Relaxed structures: amorphous B62Al33Si5 oxide

A learned potential made each cell by melting and quenching, and DFT then relaxed it at 0 K.

A cell of the glass, with its volume free (Al13B25O61Si2), relaxed in r2SCAN+rVV10:
101
Lattice="11.1744 0 0 0 11.1744 0 0 0 11.1744" pbc="T T T"
O 8.854 5.643 0.047
O 3.971 1.139 0.109
Al 7.468 9.519 0.128
O 4.106 7.758 0.804
Si 7.317 2.88 0.875
Al 2.42 7.52 0.855
O 2.105 5.736 1.037
O 5.722 2.947 1.06
O 6.273 8.632 1.06
B 8.735 5.19 1.286
Si 4.755 1.68 1.414
O 7.893 1.515 1.5
B 5.096 8.171 1.549
O 7.982 4.128 1.686
O 7.745 10.363 1.747
B 7.143 0.425 1.792
O 5.77 0.5 1.967
O 1.722 8.396 2.112
O 9.368 5.743 2.418
O 3.723 2.146 2.526
O 10.134 8.037 2.518
B 9.104 7.241 2.608
Al 2.145 5.208 2.715
O 7.833 7.49 2.86
Al 6.962 9.009 2.866
O 1.845 3.528 3.027
O 5.195 8.246 3.002
B 2.509 2.371 3.135
Al 0.525 8.001 3.234
O 3.528 5.884 3.418
O 0.761 6.15 3.543
O 9.147 2.816 3.735
Al 8.994 4.524 3.757
O 2.05 1.308 3.905
Al 4.35 7.152 4.12
O 7.274 9.852 4.344
O 8.421 0.724 4.538
O 7.566 5.114 4.5
B 8.954 1.939 4.728
O 2.775 10.36 4.696
B 8.383 10.523 4.733
B 0.376 5.688 4.796
B 2.511 0.509 4.868
O 10.421 4.838 4.892
O 0.374 8.621 4.857
O 9.545 9.883 5.082
B 7.067 6.079 5.241
O 5.592 6.291 5.231
O 3.268 8.063 5.283
B 10.659 9.33 5.591
B 3.295 9.452 5.612
O 1.04 5.934 5.91
O 9.295 2.427 6.05
O 0.943 2.677 6.008
O 7.715 6.864 6.124
O 2.736 1.092 6.183
Al 10.681 3.627 6.218
B 4.956 5.557 6.304
O 3.675 5.685 6.497
Al 2.408 6.856 6.452
B 2.052 2.314 6.628
O 3.83 9.834 6.764
O 10.997 9.512 6.946
O 5.799 4.799 7.096
O 5.436 1.111 7.214
B 7.14 7.523 7.226
O 8.333 0.089 7.337
Al 3.92 0.261 7.4
O 7.138 8.822 7.352
Al 8.727 1.676 7.603
O 2.675 2.907 7.682
O 10.588 4.101 7.863
O 2.069 7.567 7.954
O 7.162 2.485 8.23
B 6.415 5.381 8.175
O 6.617 6.72 8.232
B 10.793 9.23 8.228
B 5.893 1.778 8.258
Al 7.847 10.018 8.353
B 10.815 3.005 8.689
O 9.867 2.053 8.825
B 2.026 3.456 8.8
O 9.483 9.103 8.792
O 3.504 0.384 9.072
B 1.533 7.98 9.093
O 0.891 2.804 9.226
O 6.853 4.643 9.235
O 0.601 8.999 9.161
B 7.241 3.369 9.368
O 5.296 1.919 9.487
O 2.524 4.516 9.457
O 9.974 6.94 9.58
B 4.223 1.116 9.934
B 9.401 8.142 9.876
O 7.132 10.381 9.882
O 1.824 7.306 10.306
O 7.765 2.912 10.51
Al 1.592 5.475 10.545
B 10.003 5.891 10.476
O 11.079 5.134 10.644
O 8.783 8.438 11

A cell of the glass, with its volume free (Al13B25O61Si2), relaxed in r2SCAN+rVV10:
101
Lattice="10.6931 0 0 0 10.6931 0 0 0 10.6931" pbc="T T T"
O 3.04 9.849 0.013
Al 1.478 2.292 0.083
Al 7.517 8.688 0.181
O 0.503 0.974 0.59
O 3.104 2.382 0.576
B 1.978 9.146 0.559
B 10.594 4.654 0.693
Al 10.078 8.822 0.921
O 5.413 2.599 0.999
O 0.534 3.511 1.124
O 6.568 9.846 1.096
O 8.57 7.738 1.208
B 4.129 2.506 1.459
O 9.648 5.046 1.581
O 8.845 1.566 1.749
O 2.229 8.656 1.83
Si 10.307 0.832 1.921
B 5.66 10.206 1.872
O 0.148 7.49 2.115
Al 9.286 6.61 2.321
B 1.507 7.59 2.305
O 10.101 9.986 2.254
O 4.708 10.5 2.626
B 8.163 2.138 2.824
O 3.839 2.443 2.835
Al 10.33 3.53 2.794
O 2.204 6.603 2.892
O 0.301 1.737 3.189
O 7.044 1.51 3.339
O 8.708 3.229 3.392
O 0.564 4.632 3.736
O 3.298 4.568 3.748
B 3.188 3.191 3.778
O 8.49 6.419 3.788
Si 1.935 5.414 3.931
Al 4.448 0.125 4.345
O 2.671 0.128 4.517
B 7.428 6.609 4.589
O 6.814 7.89 4.584
B 6.627 1.626 4.66
O 2.363 2.699 4.733
Al 1.18 1.45 4.837
B 1.887 9.748 4.81
O 2.172 8.468 4.864
O 5.356 1.43 5.022
O 0.573 10.341 4.996
O 5.111 9.457 5.174
O 8.971 0.003 5.344
B 9.994 9.822 5.259
O 6.942 5.672 5.42
O 1.748 6.153 5.424
B 5.911 8.451 5.422
O 9.88 8.504 5.52
B 8.855 1.353 5.578
O 7.621 1.878 5.611
O 10.038 2.12 5.721
B 2.405 7.457 5.853
O 3.75 7.209 6.142
B 9.94 3.407 6.352
O 0.471 4.033 6.557
Al 7.255 4.62 6.728
B 9.424 7.886 6.665
O 8.823 3.927 6.781
O 5.854 7.878 6.804
O 1.579 1.525 6.906
Al 0.677 5.935 6.873
O 9.776 6.63 6.955
O 5.917 3.607 7.101
B 4.69 7.082 7.063
O 1.566 7.71 7.076
O 3.551 3.397 7.348
O 2.306 9.949 7.265
Al 1.862 3.265 7.468
O 8.493 8.56 7.519
B 1.318 9.003 7.507
B 4.81 3.117 7.634
B 2.026 0.542 7.725
O 0.145 9.429 7.956
O 7.035 5.806 8.13
Al 7.104 7.604 8.085
O 4.695 6.284 8.166
O 1.593 5.309 8.25
O 8.983 0.911 8.388
O 6.707 0.513 8.613
Al 9.331 9.914 8.617
B 5.413 0.84 8.788
O 5.018 2.203 8.814
B 5.755 5.587 8.758
B 7.804 1.399 8.88
O 2.296 0.781 9.066
O 4.514 10.572 9.082
O 1.265 3.283 9.255
B 1.049 4.676 9.301
O 7.581 2.514 9.607
O 6.61 8.005 9.634
B 3.267 10.625 9.646
O 5.597 4.738 9.759
Al 6.021 3.107 10.154
O 0.268 5.29 10.238
O 8.976 9.497 10.259
O 0.843 8.862 10.608

A cell of the glass, with its volume free (Al13B25O61Si2), relaxed in r2SCAN+rVV10:
101
Lattice="10.5053 0 0 0 10.5053 0 0 0 10.5053" pbc="T T T"
B 6.607 1.628 0.061
O 7.974 8.73 0.093
B 6.753 5.979 0.35
Al 3.825 6.683 0.269
O 5.511 6.435 0.485
B 5.247 9.067 0.543
B 0.989 7.762 0.574
O 3.869 8.544 0.594
O 10.166 7.564 0.768
B 10.025 3.056 0.901
O 9.969 1.699 1
O 6.939 2.307 1.168
Si 9.028 8.614 1.258
O 1.594 8.745 1.311
O 7.677 6.172 1.38
B 2.877 9.176 1.43
O 3.051 6.025 1.67
O 5.796 9.547 1.659
O 9.546 10.032 1.72
O 0.148 3.841 1.808
B 10.183 0.727 1.956
O 3.212 10.051 2.373
B 7.638 6.757 2.572
O 8.382 7.982 2.727
Al 6.606 2.582 2.824
B 2.989 6.349 2.945
Al 4.841 10.311 2.904
O 0.419 0.836 3.076
B 0.172 4.113 3.13
O 6.147 4.203 3.215
O 5.272 1.465 3.428
O 1.759 6.745 3.472
O 9.51 4.667 3.66
O 4.111 6.426 3.729
O 7.122 6.379 3.736
O 7.888 2.072 3.881
O 1.313 3.964 3.856
B 6.554 5.12 4.11
O 0.134 8.283 4.14
Al 0.325 10.113 4.311
O 5.139 9.421 4.389
B 1.093 7.339 4.451
Al 8.785 8.288 4.605
O 9.091 10.043 4.74
B 1.985 3.344 4.854
B 8.974 4.327 4.864
B 4.402 6.225 5.027
Al 8.204 0.987 5.14
O 3.296 3.727 5.095
O 7.64 4.531 5.14
Al 5.225 1.517 5.208
B 6.195 9.559 5.169
O 5.552 5.494 5.283
O 7.054 8.511 5.458
O 6.558 0.352 5.638
O 1.444 2.332 5.596
O 1.398 10.257 5.646
O 3.734 1.006 5.828
O 1.293 7.042 5.817
O 9.797 3.93 5.878
O 5.377 3.087 6.125
O 3.707 6.741 6.091
O 9.039 7.227 6.059
Si 2.195 1.01 6.238
B 3.993 3.52 6.274
O 8.95 1.746 6.495
B 2.542 7.321 6.483
Al 6.537 4.474 6.556
B 9.651 2.863 6.723
Al 7.491 7.588 6.921
Al 10.298 6.843 7.295
O 6.896 6.019 7.445
O 3.518 3.786 7.468
O 2.521 8.202 7.502
O 2.146 1.195 7.854
O 10.072 3.024 8.037
O 7.536 3.876 7.967
O 0.148 8.385 7.993
O 1.072 5.849 8.101
B 1.405 8.784 8.157
O 9.18 5.694 8.327
O 7.533 8.605 8.269
B 7.739 5.318 8.472
Al 10.484 4.544 8.95
B 2.319 0.438 8.987
Al 8.483 2.723 8.988
Al 3.215 4.044 9.144
O 1.718 9.736 9.091
O 3.382 5.822 9.252
B 1.893 5.899 9.311
O 7.476 1.467 9.519
B 7.118 8.777 9.529
O 1.567 4.461 9.788
O 7.256 5.37 9.766
O 5.776 8.909 9.807
O 3.042 0.879 10.049
O 4.112 3.03 10.148
B 4.165 1.689 10.204
O 1.727 7.034 10.192
O 9.477 3.632 10.256
O 5.335 1.048 10.439

A cell of the glass, with its volume free (Al14B24O61Si2), relaxed in r2SCAN+rVV10:
101
Lattice="10.6996 0 0 0 10.6996 0 0 0 10.6996" pbc="T T T"
O 8.862 1.53 0.196
B 6.774 3.662 0.17
B 9.529 6.28 0.225
O 5.599 10.04 0.207
B 2.76 3.373 0.293
O 5.534 4.261 0.349
Al 2.573 0.363 0.355
O 2.934 7.887 0.739
O 1.951 2.327 0.791
Al 7.138 9.787 0.88
B 7.908 1.771 1.118
O 3.353 4.13 1.241
O 7.29 2.966 1.253
O 9.589 5.441 1.338
B 4.724 4.266 1.477
B 3.418 8.793 1.713
O 2.962 10.06 1.703
O 7.398 8.375 1.801
O 7.419 0.672 1.89
B 1.399 2.451 2.109
O 0.514 3.477 2.26
B 9.419 5.734 2.634
O 4.262 8.23 2.593
O 5.13 4.355 2.737
B 7.732 7.625 2.825
O 1.733 1.558 3.039
O 8.854 6.901 3.032
B 6.521 0.762 3.063
O 6.078 10.269 3.447
B 0.381 4.132 3.456
O 6.255 1.936 3.589
O 9.89 4.889 3.662
Al 5.426 8.723 3.701
O 6.807 7.579 3.91
Al 5.202 3.207 4.006
O 1.324 4.079 4.39
Al 2.382 1.426 4.625
O 7.424 5.333 4.735
O 3.773 2.498 4.834
B 7.201 6.77 5.087
O 8.525 2.792 5.212
O 4.7 8.622 5.32
O 2.818 10.577 5.319
O 5.444 4.07 5.558
Al 8.856 4.461 5.56
O 8.325 7.287 5.732
B 6.454 5.037 5.855
O 5.934 6.457 5.912
O 8.917 0.596 5.957
B 8.321 1.809 6.071
O 1.405 2.031 6.081
Al 1.142 3.864 6.101
O 2.65 6.9 6.141
Si 4.094 9.98 6.058
O 5.249 0.352 6.264
O 0.26 7.147 6.295
Al 4.099 3.167 6.484
O 10.288 4.424 6.521
Al 4.338 7.221 6.478
O 9.763 9.272 6.709
B 1.47 6.766 6.785
Si 9.495 7.686 6.753
B 8.747 10.171 6.753
O 7.391 4.674 6.908
O 2.723 4.222 6.952
B 1.928 1.416 7.236
O 7.4 1.944 7.194
O 7.597 9.895 7.417
Al 6.439 0.442 7.502
O 3.235 1.744 7.543
O 3.826 9.069 7.463
O 1.218 0.594 7.994
O 5.113 3.291 8
Al 6.882 3.45 8.025
O 1.449 6.103 8.054
O 4.452 6.262 8.109
O 9.026 7.179 8.224
Al 2.953 5.128 8.514
O 6.67 6.925 8.694
B 3.056 9.238 8.657
O 1.926 8.553 8.823
O 5.508 0.796 8.936
O 9.813 0.505 8.998
Al 4.192 2.164 9.032
B 0.464 0.414 9.146
B 5.396 6.704 9.091
B 8.009 6.86 9.069
Al 1.292 7.12 9.548
O 2.98 3.525 9.618
O 3.558 10.052 9.629
O 7.331 3.619 9.654
B 4.865 0.097 10.056
B 9.027 0.37 10.127
O 2.724 6.099 10.069
O 1.015 0.183 10.34
O 8.294 6.375 10.318
O 4.92 7.025 10.337
O 8.388 9.938 10.406
O 10.634 6.91 10.517
O 4.074 1.311 10.615
B 3.588 6.984 10.691

A cell of the glass, with its volume free (Al13B25O61Si2), relaxed in r2SCAN+rVV10:
101
Lattice="10.861 0 0 0 10.861 0 0 0 10.861" pbc="T T T"
O 5.727 2.792 0.104
O 9.971 2.685 0.208
B 7.804 7.872 0.305
O 2.896 8.586 0.317
O 3.517 3.638 0.435
B 9.813 6.424 0.43
O 7.453 0.295 0.544
B 4.454 2.628 0.507
O 1.527 4.811 0.929
Al 4.07 7.264 0.855
O 4.092 1.457 1.107
O 0.944 9.765 1.134
B 1.76 8.721 1.198
B 9.448 2.24 1.346
B 2.555 3.95 1.344
O 7.579 7.784 1.704
O 9.999 6.628 1.799
O 9.826 1.06 1.978
O 8.467 3.006 1.953
O 3.8 5.902 2.012
O 1.74 7.676 2.048
Al 8.194 10.847 2.026
B 3.819 0.971 2.327
O 4.778 8.088 2.347
O 9.377 9.608 2.417
Al 0.065 10.527 2.415
O 2.452 3.351 2.576
O 2.643 0.455 2.677
Al 9.084 7.916 2.837
B 7.599 2.66 2.923
Al 0.622 6.652 2.873
Al 6.44 8.232 3.039
O 6.606 10.055 2.967
O 7.297 1.298 3.087
B 6.126 0.458 3.155
O 4.899 0.937 3.261
Si 4.265 6.755 3.291
O 1.098 5.29 3.711
O 7.084 3.567 3.818
O 5.793 6.521 3.875
O 10.498 7.715 3.91
Si 1.845 3.914 3.998
O 0.715 10.297 4.069
O 7.861 8.095 4.158
Al 2.456 10.774 4.328
O 3.274 7.005 4.524
O 0.664 2.958 4.616
O 3.406 9.349 4.633
O 9.176 3.154 4.746
B 8.046 3.91 4.75
O 3.119 4.086 4.957
B 2.77 8.224 5.021
Al 0.179 8.89 5.094
B 10.446 3.539 5.253
O 2.914 1.181 5.378
Al 6.204 5.845 5.478
O 7.815 5.004 5.559
O 1.622 8.241 5.756
B 4.068 3.954 5.926
Al 8.236 8.25 5.889
O 9.55 9.627 5.877
B 3.986 1.457 6.109
O 4.969 4.927 6.147
O 10.498 4.425 6.245
O 6.517 7.377 6.282
O 9.337 7.137 6.536
O 5.006 0.675 6.581
O 4.189 2.776 6.647
Al 9.231 5.463 6.831
B 9.634 10.684 6.782
O 0.002 0.323 7.052
O 7.179 9.257 7.165
B 6.218 8.197 7.324
O 8.507 0.303 7.406
B 7.379 10.508 7.78
B 0.512 1.079 8.107
Al 5.337 1.614 8.067
O 1.848 1.175 8.227
O 8.613 4.946 8.344
O 5.329 8.07 8.315
O 6.309 2.915 8.647
O 6.507 0.12 8.699
O 6.717 6.289 8.759
B 2.855 0.735 9.047
O 10.524 1.681 8.994
O 4.012 1.382 9.147
B 7.553 5.227 9.101
B 5.65 7.013 9.222
O 2.598 10.421 9.742
O 0.784 3.656 9.81
B 10.726 2.657 9.924
B 6.404 3.384 9.912
O 7.189 4.469 10.202
O 4.933 6.805 10.329
O 7.155 8.681 10.346
Al 6.421 10.275 10.374
O 10.616 5.659 10.521
B 3.486 9.736 10.494
B 0.712 4.704 10.711
O 8.806 7.076 10.659
O 4.773 9.89 10.726

A cell of the glass, with its volume free (Al13B25O61Si2), relaxed in r2SCAN+rVV10:
101
Lattice="10.4806 0 0 0 10.4806 0 0 0 10.4806" pbc="T T T"
O 0.527 1.005 0.086
B 4.205 1.024 0.067
O 7.424 3.133 0.062
O 4.483 7.703 0.159
B 5.23 6.57 0.281
O 2.876 1.044 0.491
Al 9.698 10.444 0.609
O 5.166 0.343 0.663
O 1.141 6.932 0.796
Al 6.9 0.654 0.913
B 8.515 2.822 0.874
O 8.684 1.48 1.108
O 8.058 9.691 1.241
Al 3.679 4.483 1.295
O 9.197 3.855 1.431
O 4.998 5.738 1.356
O 0.26 9.205 1.386
B 0.807 8.052 1.574
O 4.517 3.024 1.76
B 1.734 6.348 1.926
O 2.358 5.245 2.196
B 7.798 8.803 2.265
O 6.409 1.572 2.452
B 5.457 2.598 2.557
O 8.688 7.82 2.582
B 9.68 4.095 2.702
O 6.88 5.998 2.785
B 5.452 6.158 2.832
O 1.432 7.475 2.835
O 6.627 9.044 2.921
O 4.861 7.453 3.046
B 5.315 8.704 3.148
O 9.481 5.356 3.206
O 10.345 3.104 3.397
Si 8.282 6.446 3.408
O 4.466 9.749 3.458
O 4.85 5.206 3.703
B 9.558 2.025 3.807
O 5.878 3.113 3.812
B 3.367 10.408 3.821
O 3.399 1.31 3.905
B 6.948 1.865 3.923
O 8.23 2.375 3.893
O 10.062 0.808 4.094
O 2.195 9.774 4.223
B 5.613 4.361 4.429
Al 1.894 8.007 4.472
O 6.507 1.003 4.864
B 2.771 2.051 4.858
O 8.185 6.776 4.972
Al 0.715 0.021 5.139
O 3.206 3.334 5.131
O 0.32 8.603 5.19
O 2.909 7.179 5.523
O 6.15 4.551 5.636
O 1.814 1.485 5.683
O 6.237 8.779 5.971
B 10.091 7.891 6.147
Al 6.409 10.441 6.146
Al 7.434 7.618 6.243
Si 3.538 3.486 6.707
O -0.001 6.74 6.681
O 8.97 8.559 6.739
O 0.12 0.322 6.821
O 4.495 2.205 6.996
Al 3.036 7.516 7.186
O 7.762 0.339 7.342
O 4.119 4.851 7.344
Al 5.927 4.906 7.296
O 2.304 9.175 7.323
Al 1.111 1.743 7.418
O 2.2 3.271 7.615
O 6.857 6.477 7.577
Al 9.308 10.088 7.646
O 5.596 0.404 7.825
B 4.791 1.536 8.138
O 10.218 2.513 8.185
O 4.449 7.741 8.245
O 2.084 6.463 8.286
B 6.901 0.483 8.432
Al 0.312 6.403 8.365
O 6.449 3.741 8.452
B 2.485 9.815 8.473
B 9.965 3.745 8.647
O 1.978 0.651 8.714
O 0.485 4.704 8.846
Al 2.349 4.74 8.752
O 8.712 4.221 8.89
B 6.804 6.991 8.88
O 7.473 8.161 9.167
B 7.5 3.691 9.287
O 9.637 7.199 9.348
B 8.85 8.257 9.346
O 9.408 9.571 9.349
O 4.392 1.79 9.366
B 4.059 8.233 9.442
O 3.154 9.281 9.548
O 7.249 0.679 9.642
O 6.203 6.247 9.848
B 1.781 0.938 10.198
O 3.196 4.449 10.155
